Relaxed structures: Fm-3m Cs2PbCl6(111) on F-43m ZnS(111)A

1 cell of Cs2PbCl6(111) on 4 of ZnS(111)A, with [01-1] along [10-1]; the film is strained by +3.5% and +3.5% in the plane and −1.7% along its normal. The learned potential PET-MAD placed the film on the substrate, for up to three pairs of terminations. DFT then relaxed up to 6 Å on each side of the interface, with the rest of the substrate held and the rest of the film rigid, and the same atoms of each slab alone.

The interface (24 Cl, 8 Cs, 4 Pb, 32 S and 32 Zn atoms), relaxed in r2SCAN+rVV10:
100
Lattice="7.595 0 0 -3.7975 6.5775 0 0 0 60.48" pbc="T T F"
S 1.9 1.062 6.872
S -0.032 4.409 6.874
S 3.834 4.409 6.873
Zn -1.897 5.488 7.747
Zn 0.385 2.419 7.806
Zn 3.415 2.419 7.804
Zn 1.9 5.043 7.804
S -0.017 2.185 10.07
S 3.81 2.186 10.068
S -1.898 5.483 10.092
S 1.898 5.5 10.069
Zn -1.901 3.311 10.848
Zn -3.78 6.568 10.849
Zn -0.018 6.57 10.848
Zn 1.896 3.291 10.86
S 0 0 13.177
S 3.798 0 13.177
S -1.899 3.289 13.177
S 1.899 3.289 13.177
Zn 1.899 1.096 13.952
Zn 5.696 1.096 13.952
Zn 0 4.385 13.952
Zn 3.797 4.385 13.952
S 1.899 1.096 16.278
S 5.696 1.096 16.278
S 0 4.385 16.278
S 3.797 4.385 16.278
Zn 0 2.192 17.053
Zn 3.797 2.192 17.053
Zn -1.899 5.481 17.053
Zn 1.899 5.481 17.053
S 0 2.192 19.379
S 3.797 2.192 19.379
S -1.899 5.481 19.379
S 1.899 5.481 19.379
Zn 0 0 20.154
Zn 3.798 0 20.154
Zn -1.899 3.289 20.154
Zn 1.899 3.289 20.154
S 0 0 22.479
S 3.798 0 22.479
S -1.899 3.289 22.479
S 1.899 3.289 22.479
Zn 1.899 1.096 23.254
Zn 5.696 1.096 23.254
Zn 0 4.385 23.254
Zn 3.797 4.385 23.254
S 1.935 1.103 25.569
S 5.679 1.071 25.576
S -0.018 4.372 25.589
S 3.789 4.417 25.593
Zn 0.003 2.152 26.288
Zn 3.815 2.225 26.354
Zn -1.9 5.506 26.375
Zn 1.869 5.467 26.415
S 0.078 2.07 28.595
S 3.881 2.257 28.689
S 1.838 5.438 28.747
S -1.893 5.553 28.722
Zn -1.719 3.322 29.1
Zn 3.818 0.066 29.541
Zn 1.94 3.232 29.516
Zn 3.729 6.519 29.589
Cl -0.415 3.87 31.499
Cl 3.522 0.666 31.716
S 1.377 2.781 31.696
Cl 3.509 6.292 31.808
Cs 4.48 3.421 33.353
Pb 1.054 5.514 34.139
Cl -0.873 4.443 35.584
Cl 4.681 1.062 35.676
Cs 0.923 1.163 35.881
Cl 2.775 4.542 35.916
Cl -0.894 2.173 38.748
Cl 2.718 2.236 38.755
Cs 0.929 5.548 38.782
Cl -2.829 5.656 38.752
Pb 0.929 1.163 40.213
Cs 4.728 3.356 41.644
Cl 6.737 0.088 41.673
Cl 2.754 0.155 41.675
Cl 0.887 3.249 41.672
Cl 4.767 1.271 44.642
Cl -1.08 4.428 44.645
Cl 2.903 4.365 44.639
Cs 0.929 1.163 44.672
Pb 4.726 3.356 46.103
Cs 0.931 5.549 47.534
Cl -1.044 2.348 47.565
Cl 2.939 2.28 47.563
Cl -2.911 5.441 47.563
Cl 6.51 0.021 50.577
Cs 4.724 3.357 50.567
Cl 0.945 3.476 50.576
Cl -0.878 6.569 50.573
Pb 0.924 5.547 52.069
Cs 0.934 1.166 53.317
Cl 4.7 1.077 53.485
Cl -0.891 4.48 53.484
Cl 2.753 4.508 53.493

The strained slab of Fm-3m Cs2PbCl6(111) alone (24 Cl, 8 Cs and 4 Pb atoms), relaxed in r2SCAN+rVV10:
36
Lattice="7.595 0 0 -3.7975 6.5775 0 0 0 34.56" pbc="T T F"
Cl 2.896 0.027 6.978
Cl 6.559 0.043 6.978
Cl 0.94 3.441 6.971
Cs 4.743 3.354 7.159
Pb 0.935 5.552 8.38
Cl 4.722 1.046 9.888
Cs 0.939 1.166 9.872
Cl -0.856 4.504 9.883
Cl 2.736 4.52 9.881
Cl -0.882 2.171 12.869
Cl 2.73 2.233 12.876
Cs 0.941 5.546 12.902
Cl -2.816 5.654 12.872
Pb 0.941 1.161 14.333
Cl 6.749 0.085 15.793
Cl 2.766 0.153 15.796
Cl 0.899 3.246 15.793
Cs 4.741 3.354 15.764
Cs 0.941 1.161 18.793
Cl 4.779 1.269 18.762
Cl -1.067 4.426 18.766
Cl 2.916 4.363 18.759
Pb 4.739 3.353 20.223
Cl -1.031 2.345 21.686
Cl 2.951 2.278 21.684
Cl -2.899 5.439 21.683
Cs 0.943 5.546 21.654
Cl 6.523 0.018 24.698
Cs 4.736 3.355 24.687
Cl 0.957 3.474 24.697
Cl -0.866 6.567 24.694
Pb 0.937 5.545 26.189
Cs 0.946 1.164 27.437
Cl 4.712 1.074 27.606
Cl -0.879 4.478 27.605
Cl 2.765 4.505 27.613

The interface (24 Cl, 8 Cs, 4 Pb, 32 S and 32 Zn atoms), relaxed in r2SCAN+rVV10:
100
Lattice="7.595 0 0 -3.7975 6.5775 0 0 0 60.48" pbc="T T F"
Zn -0.002 6.574 7.158
S 3.798 4.388 7.891
S 1.969 1.057 7.975
S 5.622 1.058 7.968
S 0.003 4.468 7.988
Zn -0.002 2.191 8.559
Zn 3.796 2.352 8.871
Zn -2.036 5.405 8.876
Zn 2.04 5.409 8.873
S 0 2.194 10.966
S 3.797 2.2 11.169
S -1.904 5.479 11.175
S 1.905 5.481 11.171
Zn 0.001 0.033 11.886
Zn 3.798 0.003 11.892
Zn -1.873 3.274 11.884
Zn 1.873 3.276 11.883
S 0 0 14.211
S 3.798 0 14.211
S -1.899 3.289 14.211
S 1.899 3.289 14.211
Zn 1.899 1.096 14.986
Zn 5.696 1.096 14.986
Zn 0 4.385 14.986
Zn 3.797 4.385 14.986
S 1.899 1.096 17.311
S 5.696 1.096 17.311
S 0 4.385 17.311
S 3.797 4.385 17.311
Zn 0 2.192 18.086
Zn 3.797 2.192 18.086
Zn -1.899 5.481 18.086
Zn 1.899 5.481 18.086
S 0 2.192 20.412
S 3.797 2.192 20.412
S -1.899 5.481 20.412
S 1.899 5.481 20.412
Zn 0 0 21.187
Zn 3.798 0 21.187
Zn -1.899 3.289 21.187
Zn 1.899 3.289 21.187
S 0 0 23.512
S 3.798 0 23.512
S -1.899 3.289 23.512
S 1.899 3.289 23.512
Zn 1.899 1.096 24.288
Zn 5.696 1.096 24.288
Zn 0 4.385 24.288
Zn 3.797 4.385 24.288
S 1.891 1.093 26.6
S 5.696 1.094 26.6
S -0.003 4.384 26.613
S 3.793 4.389 26.6
Zn -0.004 2.187 27.43
Zn 3.793 2.192 27.36
Zn -1.907 5.482 27.428
Zn 1.899 5.483 27.43
S -0.008 2.098 29.716
S 3.789 2.192 29.686
S -1.983 5.524 29.714
S 1.972 5.529 29.717
Zn -1.845 3.323 30.268
Zn 1.826 3.327 30.269
Zn -0.008 6.506 30.269
Cl 3.78 0.083 32.654
Cl 5.612 3.248 32.654
Cl 1.954 3.252 32.656
Cs 7.58 0.002 32.751
Pb -0.018 4.387 34.232
Cl -0.013 2.195 35.615
Cl -1.923 5.479 35.611
Cl 1.876 5.491 35.615
Cs 3.777 2.194 35.654
Cl 1.985 1.121 38.589
Cl 5.593 1.185 38.593
Cl 3.732 4.281 38.586
Cs -0.028 4.39 38.619
Pb 3.77 2.198 40.05
Cs 7.569 0.004 41.481
Cl 3.809 0.113 41.513
Cl 1.944 3.208 41.511
Cl 5.554 3.277 41.51
Cl -0.065 2.089 44.476
Cs 3.769 2.197 44.51
Cl 1.984 5.506 44.48
Cl -2.002 5.57 44.483
Pb 7.567 0.005 45.94
Cl 5.742 1.015 47.401
Cl 1.757 1.085 47.4
Cs -0.026 4.389 47.371
Cl 3.809 4.498 47.403
Cs 7.567 0.008 50.404
Cl -1.815 3.34 50.414
Cl 1.773 3.37 50.415
Cl -0.047 6.466 50.411
Pb -0.031 4.394 51.906
Cs 3.774 2.195 53.154
Cl -0.017 2.291 53.33
Cl -1.863 5.432 53.322
Cl 1.782 5.466 53.323
